Relaxed structures: P63/mmc Ti2AlC(0001) on Pm-3m LaZn(110)

10 cells of Ti2AlC(0001) on 4 of LaZn(110), with [1-100] along [1-10]; the film is strained by +0.0% and −2.1% in the plane and +0.6% along its normal. The learned potential PET-MAD placed the film on the substrate, for up to three pairs of terminations. DFT then relaxed up to 6 Å on each side of the interface, with the rest of the substrate held and the rest of the film rigid, and the same atoms of each slab alone.

The interface (20 Al, 20 C, 20 La, 40 Ti and 20 Zn atoms), relaxed in r2SCAN+rVV10:
120
Lattice="0 5.2841 0 -14.9456 0 0 0 0 38.4" pbc="T T F"
La -11.21 5.269 6.965
La -7.474 5.269 6.965
La -3.737 5.269 6.965
La -0.001 5.269 6.965
Zn -13.073 2.626 7.096
Zn -9.337 2.626 7.096
Zn -5.6 2.626 7.096
Zn -1.864 2.626 7.096
Zn -13.072 0.005 9.474
Zn -9.336 0.005 9.474
Zn -5.599 0.005 9.474
Zn -1.863 0.005 9.474
La -14.944 2.642 9.647
La -11.207 2.642 9.647
La -7.471 2.642 9.647
La -3.735 2.642 9.647
La -11.209 0 12.2
La -7.473 0 12.2
La -3.736 0 12.2
La 0 0 12.2
Zn -13.077 2.642 12.2
Zn -9.341 2.642 12.2
Zn -5.605 2.642 12.2
Zn -1.868 2.642 12.2
Zn -9.34 0.033 14.708
Zn -5.606 0 14.714
Zn -1.86 0.025 14.708
Zn -13.078 0.054 14.705
La -3.745 2.639 14.943
La -11.207 2.697 14.941
La -7.458 2.652 14.946
La -0.003 2.681 14.946
La -7.468 0.1 17.377
La -3.728 0.127 17.358
La -14.906 5.238 17.374
La -11.22 5.204 17.36
Zn -13.077 2.617 17.889
Zn -9.336 2.644 17.89
Zn -5.592 2.638 17.881
Zn -1.88 2.621 17.891
Ti -9.865 1.247 20.241
Ti -6.867 1.289 20.245
Ti -3.903 1.298 20.237
Ti -0.925 1.278 20.238
Ti -14.354 3.907 20.235
Ti -11.373 3.896 20.228
Ti -8.381 3.924 20.227
Ti -5.391 3.976 20.241
Ti -2.402 3.962 20.234
Ti -12.87 1.235 20.25
C -14.363 0.383 21.392
C -11.368 0.375 21.393
C -8.378 0.393 21.389
C -5.39 0.418 21.406
C -2.405 0.412 21.396
C -12.866 3.02 21.378
C -9.872 3.025 21.374
C -0.912 3.041 21.377
C -6.883 3.05 21.375
C -3.897 3.061 21.373
Ti -14.361 2.146 22.542
Ti -11.368 2.14 22.54
Ti -8.379 2.153 22.54
Ti -5.39 2.175 22.544
Ti -2.405 2.168 22.541
Ti -12.863 4.782 22.545
Ti -9.876 4.786 22.543
Ti -0.906 4.799 22.548
Ti -6.891 4.806 22.552
Ti -3.895 4.814 22.556
Al -12.865 1.26 24.827
Al -9.876 1.26 24.827
Al -6.887 1.26 24.827
Al -3.898 1.26 24.827
Al -0.908 1.26 24.827
Al -14.359 3.902 24.827
Al -11.37 3.902 24.827
Al -8.381 3.902 24.827
Al -5.392 3.902 24.827
Al -2.403 3.902 24.827
Ti -14.358 2.146 27.084
Ti -11.369 2.146 27.084
Ti -8.38 2.146 27.084
Ti -5.391 2.146 27.084
Ti -2.402 2.146 27.084
Ti -12.864 4.788 27.084
Ti -9.874 4.788 27.084
Ti -6.885 4.788 27.084
Ti -3.896 4.788 27.084
Ti -0.907 4.788 27.084
C -14.358 0.387 28.239
C -11.369 0.387 28.239
C -8.38 0.387 28.239
C -5.391 0.387 28.239
C -2.402 0.387 28.239
C -12.864 3.029 28.239
C -9.874 3.029 28.239
C -6.885 3.029 28.239
C -3.896 3.029 28.239
C -0.907 3.029 28.239
Ti -12.863 1.27 29.41
Ti -9.874 1.27 29.41
Ti -6.885 1.27 29.41
Ti -3.896 1.27 29.41
Ti -0.907 1.27 29.41
Ti -14.358 3.912 29.41
Ti -11.369 3.912 29.41
Ti -8.38 3.912 29.41
Ti -5.391 3.912 29.41
Ti -2.401 3.912 29.41
Al -14.354 2.161 31.654
Al -11.365 2.161 31.654
Al -8.376 2.161 31.654
Al -5.387 2.161 31.654
Al -2.398 2.161 31.654
Al -12.86 4.803 31.654
Al -9.87 4.803 31.654
Al -6.881 4.803 31.654
Al -3.892 4.803 31.654
Al -0.903 4.803 31.654

The strained slab of P63/mmc Ti2AlC(0001) alone (20 Al, 20 C and 40 Ti atoms), relaxed in r2SCAN+rVV10:
80
Lattice="0 5.2841 0 -14.9456 0 0 0 0 25.6" pbc="T T F"
Ti -12.859 1.346 7.091
Ti -9.87 1.346 7.091
Ti -6.881 1.346 7.091
Ti -3.892 1.346 7.091
Ti -0.903 1.346 7.091
Ti -14.354 3.988 7.091
Ti -11.365 3.988 7.091
Ti -8.376 3.988 7.091
Ti -5.387 3.988 7.091
Ti -2.398 3.988 7.091
C -14.354 0.461 8.226
C -11.365 0.461 8.226
C -8.376 0.461 8.226
C -5.387 0.461 8.226
C -2.398 0.461 8.226
C -12.859 3.103 8.226
C -9.87 3.103 8.226
C -6.881 3.103 8.226
C -3.892 3.103 8.226
C -0.903 3.103 8.226
Ti -14.354 2.221 9.402
Ti -11.365 2.221 9.402
Ti -8.376 2.221 9.402
Ti -5.387 2.221 9.402
Ti -2.398 2.221 9.402
Ti -12.859 4.863 9.402
Ti -9.87 4.863 9.402
Ti -6.881 4.863 9.402
Ti -3.892 4.863 9.402
Ti -0.903 4.863 9.402
Al -12.86 1.319 11.682
Al -9.871 1.319 11.682
Al -6.881 1.319 11.682
Al -3.892 1.319 11.682
Al -0.903 1.319 11.682
Al -14.354 3.961 11.682
Al -11.365 3.961 11.682
Al -8.376 3.961 11.682
Al -5.387 3.961 11.682
Al -2.398 3.961 11.682
Ti -14.353 2.205 13.939
Ti -11.364 2.205 13.939
Ti -8.375 2.205 13.939
Ti -5.386 2.205 13.939
Ti -2.396 2.205 13.939
Ti -12.858 4.847 13.939
Ti -9.869 4.847 13.939
Ti -6.88 4.847 13.939
Ti -3.891 4.847 13.939
Ti -0.902 4.847 13.939
C -14.353 0.446 15.094
C -11.364 0.446 15.094
C -8.375 0.446 15.094
C -5.386 0.446 15.094
C -2.397 0.446 15.094
C -12.858 3.088 15.094
C -9.869 3.088 15.094
C -6.88 3.088 15.094
C -3.891 3.088 15.094
C -0.902 3.088 15.094
Ti -12.858 1.329 16.265
Ti -9.869 1.329 16.265
Ti -6.88 1.329 16.265
Ti -3.891 1.329 16.265
Ti -0.902 1.329 16.265
Ti -14.353 3.971 16.265
Ti -11.364 3.971 16.265
Ti -8.375 3.971 16.265
Ti -5.385 3.971 16.265
Ti -2.396 3.971 16.265
Al -14.349 2.22 18.509
Al -11.36 2.22 18.509
Al -8.371 2.22 18.509
Al -5.382 2.22 18.509
Al -2.393 2.22 18.509
Al -12.854 4.862 18.509
Al -9.865 4.862 18.509
Al -6.876 4.862 18.509
Al -3.887 4.862 18.509
Al -0.898 4.862 18.509

The interface (20 Al, 20 C, 20 La, 40 Ti and 20 Zn atoms), relaxed in r2SCAN+rVV10:
120
Lattice="0 5.2841 0 -14.9456 0 0 0 0 38.4" pbc="T T F"
La -11.21 5.269 7.019
La -7.474 5.269 7.019
La -3.737 5.269 7.019
La -0.001 5.269 7.019
Zn -13.073 2.626 7.15
Zn -9.337 2.626 7.15
Zn -5.6 2.626 7.15
Zn -1.864 2.626 7.15
Zn -13.072 0.005 9.528
Zn -9.336 0.005 9.528
Zn -5.599 0.005 9.528
Zn -1.863 0.005 9.528
La -14.944 2.642 9.701
La -11.207 2.642 9.701
La -7.471 2.642 9.701
La -3.735 2.642 9.701
La -11.209 0 12.254
La -7.473 0 12.254
La -3.736 0 12.254
La 0 0 12.254
Zn -13.077 2.642 12.254
Zn -9.341 2.642 12.254
Zn -5.605 2.642 12.254
Zn -1.868 2.642 12.254
Zn -5.6 0.029 14.728
Zn -1.868 0.032 14.723
Zn -13.061 0.027 14.801
Zn -9.354 0.027 14.801
La -14.937 2.675 14.986
La -11.202 2.659 15.012
La -7.462 2.667 14.99
La -3.728 2.677 14.985
La -3.734 5.15 17.318
La -7.411 0.031 17.423
La -0.073 0.015 17.41
La -11.212 0.195 17.584
Zn -13.118 2.727 17.931
Zn -9.318 2.731 17.929
Zn -5.387 2.547 17.979
Zn -2.071 2.55 17.975
Al -11.195 3.551 20.013
Al -5.282 4.149 20.05
Al -2.159 4.158 20.046
Al -12.922 1.257 20.132
Al -9.464 1.25 20.131
Al -6.595 1.467 20.128
Al -0.831 1.482 20.12
Al -3.714 1.563 20.057
Al -14.125 3.936 20.113
Al -8.255 3.914 20.114
Ti -6.732 4.93 22.338
Ti -0.705 4.933 22.334
Ti -3.719 4.955 22.311
Ti -11.189 2.212 22.377
Ti -14.178 2.275 22.389
Ti -8.204 2.269 22.391
Ti -5.215 2.319 22.367
Ti -2.222 2.321 22.364
Ti -12.67 4.879 22.376
Ti -9.709 4.877 22.379
C -14.171 0.506 23.525
C -11.19 0.479 23.533
C -8.211 0.503 23.528
C -5.215 0.538 23.499
C -2.221 0.539 23.497
C -12.679 3.132 23.538
C -9.702 3.13 23.539
C -6.707 3.174 23.528
C -3.718 3.196 23.507
C -0.729 3.176 23.525
Ti -12.686 1.379 24.688
Ti -9.696 1.379 24.689
Ti -6.705 1.401 24.672
Ti -3.718 1.417 24.657
Ti -0.731 1.402 24.67
Ti -14.18 4.04 24.681
Ti -11.191 4.014 24.689
Ti -8.202 4.037 24.684
Ti -5.21 4.071 24.663
Ti -2.225 4.072 24.661
Al -14.181 2.3 26.957
Al -11.192 2.3 26.957
Al -8.202 2.3 26.957
Al -5.213 2.3 26.957
Al -2.224 2.3 26.957
Al -12.686 4.942 26.957
Al -9.697 4.942 26.957
Al -6.708 4.942 26.957
Al -3.719 4.942 26.957
Al -0.73 4.942 26.957
Ti -12.683 1.41 29.223
Ti -9.694 1.41 29.223
Ti -6.705 1.41 29.223
Ti -3.716 1.41 29.223
Ti -0.727 1.41 29.223
Ti -14.178 4.053 29.223
Ti -11.188 4.053 29.223
Ti -8.199 4.053 29.223
Ti -5.21 4.053 29.223
Ti -2.221 4.053 29.223
C -14.178 0.525 30.379
C -11.189 0.525 30.379
C -8.2 0.525 30.379
C -5.21 0.525 30.379
C -2.221 0.525 30.379
C -12.683 3.167 30.379
C -9.694 3.167 30.379
C -6.705 3.167 30.379
C -3.716 3.167 30.379
C -0.727 3.167 30.379
Ti -14.179 2.285 31.546
Ti -11.19 2.285 31.546
Ti -8.201 2.285 31.546
Ti -5.212 2.285 31.546
Ti -2.223 2.285 31.546
Ti -12.685 4.928 31.546
Ti -9.696 4.928 31.546
Ti -6.707 4.928 31.546
Ti -3.717 4.928 31.546
Ti -0.728 4.928 31.546

The strained slab of P63/mmc Ti2AlC(0001) alone (20 Al, 20 C and 40 Ti atoms), relaxed in r2SCAN+rVV10:
80
Lattice="0 5.2841 0 -14.9456 0 0 0 0 25.6" pbc="T T F"
Al -12.646 1.405 7.085
Al -9.657 1.405 7.085
Al -6.668 1.405 7.085
Al -3.679 1.405 7.085
Al -0.69 1.405 7.085
Al -14.14 4.047 7.084
Al -11.151 4.047 7.085
Al -8.163 4.047 7.084
Al -5.173 4.047 7.084
Al -2.184 4.047 7.085
Ti -14.142 2.292 9.324
Ti -11.152 2.292 9.325
Ti -8.163 2.292 9.324
Ti -5.174 2.292 9.325
Ti -2.185 2.292 9.325
Ti -12.647 4.934 9.325
Ti -9.658 4.934 9.325
Ti -6.669 4.934 9.324
Ti -3.68 4.934 9.324
Ti -0.69 4.934 9.324
C -14.142 0.532 10.492
C -11.153 0.532 10.492
C -8.164 0.532 10.492
C -5.174 0.532 10.492
C -2.185 0.532 10.492
C -12.647 3.174 10.492
C -9.658 3.174 10.492
C -6.669 3.174 10.492
C -3.68 3.174 10.492
C -0.691 3.174 10.492
Ti -12.647 1.416 11.637
Ti -9.658 1.416 11.637
Ti -6.669 1.416 11.637
Ti -3.68 1.416 11.637
Ti -0.691 1.416 11.637
Ti -14.142 4.058 11.637
Ti -11.153 4.058 11.637
Ti -8.164 4.058 11.637
Ti -5.175 4.058 11.637
Ti -2.185 4.058 11.637
Al -14.145 2.311 13.92
Al -11.156 2.311 13.92
Al -8.166 2.311 13.92
Al -5.177 2.311 13.92
Al -2.188 2.311 13.92
Al -12.65 4.953 13.92
Al -9.661 4.953 13.92
Al -6.672 4.953 13.92
Al -3.683 4.953 13.92
Al -0.694 4.953 13.92
Ti -12.647 1.422 16.186
Ti -9.658 1.422 16.186
Ti -6.669 1.422 16.186
Ti -3.68 1.422 16.186
Ti -0.691 1.422 16.186
Ti -14.142 4.064 16.186
Ti -11.152 4.064 16.186
Ti -8.163 4.064 16.186
Ti -5.174 4.064 16.186
Ti -2.185 4.064 16.186
C -14.142 0.537 17.341
C -11.153 0.537 17.341
C -8.164 0.537 17.341
C -5.175 0.537 17.341
C -2.186 0.537 17.341
C -12.647 3.179 17.341
C -9.658 3.179 17.341
C -6.669 3.179 17.341
C -3.68 3.179 17.341
C -0.691 3.179 17.341
Ti -14.143 2.297 18.508
Ti -11.154 2.297 18.508
Ti -8.165 2.297 18.508
Ti -5.176 2.297 18.508
Ti -2.187 2.297 18.508
Ti -12.649 4.939 18.508
Ti -9.66 4.939 18.508
Ti -6.671 4.939 18.508
Ti -3.682 4.939 18.508
Ti -0.693 4.939 18.508
